Relaxed surfaces of TaN (P-6m2)

Miller indices refer to the conventional cell with roughly a = 2.9 Å, c = 2.9 Å. A slab's termination, or an adsorbate's site, needn't be the most stable one. Unless it was free, the lattice is the bulk crystal's, which may come from another functional.

A (10-10) slab (3 N and 3 Ta atoms), relaxed in RPBE with the first 3 atoms held:
6
Lattice="2.9121 0 0 0 2.9635 0 0 0 20.8884" pbc="T T F"
Ta 0 0 6.205
N 1.456 1.482 7.068
Ta 0 1.482 8.766
N 1.456 0 9.622
Ta 0 0 11.399
N 1.456 1.482 12

A (10-10) slab with N added as an adsorbate (13 N and 12 Ta atoms), relaxed in RPBE with the first 12 atoms held:
25
Lattice="0 5.927 0 -5.8243 -2.9635 0 0 0 20.8884" pbc="T T F"
N -4.368 -1.482 6.388
N -4.368 1.482 6.388
N -1.456 1.482 6.388
N -1.456 4.445 6.388
Ta -2.912 0 6.99
Ta 0 0 6.99
Ta -2.912 2.964 6.99
Ta 0 2.964 6.99
N -4.368 0 8.766
N -1.456 0 8.766
N -4.368 2.964 8.766
N -1.456 2.964 8.766
Ta -0.011 1.482 9.58
Ta -2.901 4.445 9.58
Ta -2.91 1.482 9.658
Ta -0.002 4.445 9.658
N -4.368 -1.482 11.103
N -4.368 1.482 11.384
N -1.413 1.482 11.439
N -1.499 4.445 11.439
Ta -5.74 -2.885 12.222
Ta -5.74 -0.079 12.222
Ta -2.997 -0.079 12.222
Ta -2.997 3.042 12.222
N -4.368 -1.482 13.344
